Relaxed point defects in CdSnAsP (I212121)

Each is one defect in a periodic cell, named by the atoms that it adds and removes. Nearby atoms may have rearranged, and its site needn't be the most stable one. Unless it was free, the lattice is the bulk crystal's, which may come from another functional.

Si in place of one P atom (As32Cd32P31SiSn32, charge -1), relaxed in r2SCAN+rVV10:
128
Lattice="-11.9332 0 11.7803 11.9332 0 11.7803 0 12.0791 11.7803" pbc="T T T"
Cd 0.008 4.545 4.497
P -1.492 0.085 5.885
P 4.478 0.079 5.894
P 1.487 2.947 5.878
Sn 0.005 1.513 7.342
As -4.467 -0.001 8.834
As 7.472 0.003 8.848
As -1.502 3.022 8.833
As 4.464 3.024 8.834
As 1.504 6.043 8.834
Sn -0.002 4.536 10.325
Sn 5.97 4.53 10.329
Sn -0.001 10.588 10.328
Cd -8.939 1.5 10.417
Cd -2.988 1.511 10.41
Cd 2.983 1.511 10.409
Cd 8.968 1.527 10.407
Cd -2.991 7.55 10.407
Cd 2.979 7.562 10.411
P -4.479 3.098 11.776
P 1.494 3.1 11.781
P 7.464 3.1 11.788
P -1.497 5.968 11.784
P 4.47 5.969 11.779
P 1.493 9.148 11.782
Cd -5.987 1.523 13.146
Cd -0.002 1.511 13.142
Cd 5.969 1.508 13.14
Cd 0.001 7.56 13.14
Sn -2.99 4.528 13.238
Sn 2.984 4.534 13.244
As -4.488 0.006 14.72
As 1.481 0.001 14.727
As 7.451 0.002 14.727
As -7.433 3.045 14.741
As -1.482 3.022 14.729
As 4.484 3.018 14.729
As 10.453 3.015 14.726
As -4.487 6.044 14.73
As 1.479 6.046 14.73
As 7.446 6.04 14.731
As -1.485 9.069 14.723
As 4.486 9.06 14.723
As 1.478 12.077 14.741
Sn -8.936 1.519 16.202
Sn -2.987 1.508 16.22
Sn 2.977 1.513 16.226
Sn 8.947 1.528 16.214
Sn -8.964 7.555 16.218
Sn -2.981 7.555 16.213
Sn 2.985 7.557 16.221
Sn 8.948 7.553 16.219
Cd -5.966 4.535 16.313
Cd -0.001 4.533 16.309
Cd 5.962 4.536 16.307
Cd -5.97 10.578 16.302
Cd 0.001 10.573 16.303
Cd 5.965 10.574 16.299
P -1.489 0.081 17.674
P 4.48 0.085 17.678
P -4.48 2.941 17.671
P 1.485 2.948 17.681
P 7.453 2.949 17.67
P -7.459 6.125 17.672
P -1.489 6.128 17.671
P 4.47 6.116 17.679
P 10.447 6.119 17.669
P -4.481 8.986 17.67
P 1.486 8.992 17.667
P 7.453 8.989 17.674
Cd -8.953 4.529 19.021
Cd -2.985 4.532 19.016
Cd 8.949 4.534 19.025
Cd -2.983 10.576 19.026
Cd 2.987 10.568 19.028
Sn -5.963 1.506 19.132
Sn -0.012 1.52 19.148
Sn 5.969 1.529 19.134
Cd 2.969 4.541 19.055
Sn -5.971 7.552 19.132
Sn 0.01 7.555 19.131
Sn 5.965 7.55 19.133
As -1.517 3.049 20.603
As 4.46 3.015 20.617
As -4.465 6.039 20.611
As 1.466 6.037 20.619
As 7.465 6.033 20.616
As -7.467 9.069 20.618
As -1.506 9.066 20.61
As 4.453 9.052 20.62
As 10.429 9.066 20.625
As 1.502 12.077 20.615
Sn 0.015 4.496 22.143
Sn 5.944 4.541 22.115
Sn -5.956 10.562 22.118
Sn 0.001 10.563 22.109
Sn 5.961 10.564 22.102
Cd 2.978 7.516 22.189
Cd -2.987 7.553 22.186
P -1.513 5.975 23.54
Si 1.497 2.997 23.553
P 4.477 5.971 23.587
P -4.463 9.131 23.567
P 1.493 9.123 23.56
P 7.449 9.128 23.559
P -7.446 11.991 23.555
P -1.496 12.003 23.561
P 4.469 12.002 23.562
P 10.426 12.002 23.57
Cd -0.004 1.506 24.916
Cd -5.963 7.549 24.924
Cd 0.001 7.518 24.92
Cd 5.964 7.55 24.919
Sn -2.97 4.542 25.019
Sn 2.958 4.49 24.992
Sn -8.95 10.584 25.024
Sn -2.979 10.566 25.027
Sn 2.981 10.561 25.019
Sn 8.939 10.566 25.005
As 1.51 6.045 26.504
As -1.473 9.052 26.505
As 4.486 9.061 26.513
Cd -0.006 10.573 28.083
P 1.484 8.992 29.455
Cd -2.984 10.573 30.814
Cd 2.98 10.571 30.806
Sn -0.004 7.558 30.911
As 1.507 12.073 32.382

Si in place of one P atom (As32Cd32P31SiSn32, charge +1), relaxed in r2SCAN+rVV10:
128
Lattice="-11.9332 0 11.7803 11.9332 0 11.7803 0 12.0791 11.7803" pbc="T T T"
Cd -0.069 1.306 1.497
Sn -2.912 1.538 4.383
Sn 3.031 1.454 4.565
Cd -0.043 4.533 4.657
P -1.467 0.075 5.851
P 1.487 2.91 5.938
Sn -0.012 1.474 7.376
Sn 5.982 1.498 7.382
Sn -0.007 7.546 7.371
As -1.517 2.99 8.858
As 4.477 3.015 8.854
As 1.496 6.03 8.851
Sn -6.099 4.373 10.285
Sn -0.001 4.504 10.327
Sn 0.031 10.535 10.304
Cd -8.917 1.416 10.427
Cd -3.008 1.475 10.417
Cd 2.979 1.509 10.409
Cd -2.985 7.489 10.386
Cd 3.004 7.529 10.408
P -4.535 3.046 11.771
P 1.493 3.086 11.784
P 7.476 3.101 11.775
P -1.506 5.932 11.778
P 4.483 5.952 11.785
P 1.503 9.106 11.783
Cd -0.023 1.506 13.118
Cd 5.968 1.532 13.137
Cd -0.014 7.527 13.129
Cd -6.003 1.499 13.18
Sn -3.022 4.488 13.192
Sn 2.982 4.523 13.234
Cd -5.783 7.807 13.329
Sn -9.133 4.38 13.736
As 1.443 0.005 14.723
As 7.489 0.03 14.694
As -1.516 3.005 14.703
As 4.479 3.017 14.724
As 10.543 3.081 14.679
As -4.549 5.976 14.693
As 1.48 6.035 14.717
As 7.481 6.02 14.717
As 4.535 9.019 14.736
As -1.49 9.055 14.695
As 1.609 12.066 14.723
As -7.36 2.968 14.926
Sn -2.984 1.5 16.233
Sn 2.972 1.502 16.195
Sn -3.032 7.544 16.153
Sn 2.995 7.533 16.205
Sn 8.938 7.535 16.247
Cd -5.959 10.566 16.214
Cd 0.011 10.592 16.227
Cd -0.019 4.515 16.259
Cd 5.976 4.525 16.276
Sn -8.955 7.588 16.327
Cd 5.967 10.558 16.334
Cd -5.931 4.559 16.447
P 4.49 0.045 17.598
P 1.472 2.935 17.638
P 7.504 2.942 17.617
P -1.522 6.127 17.591
P -4.502 8.983 17.617
P 1.5 9.019 17.605
P -1.488 0.082 17.696
P -4.439 2.926 17.725
P -7.457 6.137 17.739
P 4.481 6.092 17.662
P 7.443 8.958 17.708
P 10.379 6.11 17.76
P 4.486 12.077 17.781
Sn 6.026 1.45 19.024
Cd -2.942 4.548 19.034
Cd 2.978 4.503 19.004
Sn -0.047 7.609 19.009
Cd -2.989 10.567 18.955
Sn 0.008 1.525 19.133
Cd -8.955 4.515 19.063
Cd 8.887 4.505 19.109
Sn 5.946 7.515 19.146
Cd 2.959 10.483 19.116
Sn -5.943 7.577 19.15
As 4.45 2.867 20.477
As 1.468 6.123 20.454
As -1.445 3.078 20.622
As -4.447 6.042 20.613
As 10.413 9.047 20.625
As -7.454 9.068 20.637
As -1.531 9.069 20.563
As -4.437 12.054 20.575
As 1.489 12.052 20.648
As 7.487 12.071 20.636
As 7.368 5.979 20.689
As 4.457 8.992 20.691
Cd -2.965 1.571 22.145
Sn -5.953 4.539 22.107
Sn 0.071 4.64 22.057
Sn -0.045 10.547 22.102
Sn -5.917 10.558 22.102
Sn 5.945 10.588 22.107
Cd 2.894 7.503 22.198
Cd -2.977 7.568 22.172
Si 2.158 3.608 23.195
P 3.787 5.312 23.314
P -1.476 5.999 23.527
P 7.511 9.177 23.498
P 10.457 12.013 23.48
P -4.447 9.128 23.571
P 1.455 9.12 23.563
P -7.414 11.961 23.568
P -1.519 11.981 23.574
P 4.467 12.011 23.577
Cd -5.932 7.522 24.906
Cd -0.032 7.554 24.939
Sn -2.948 4.55 24.973
Sn -8.886 10.504 25.001
Sn 2.927 10.593 24.99
Sn 8.986 10.602 24.982
Sn -2.99 10.56 25.057
As 4.388 9.066 26.496
As -4.5 12.071 26.54
As -1.487 9.058 26.555
As 1.385 6.138 26.699
Cd -0.001 10.578 28.11
P 1.484 9.028 29.522
Cd -2.987 10.565 30.807
Cd 3.036 10.601 30.829
As 1.506 12.076 32.391
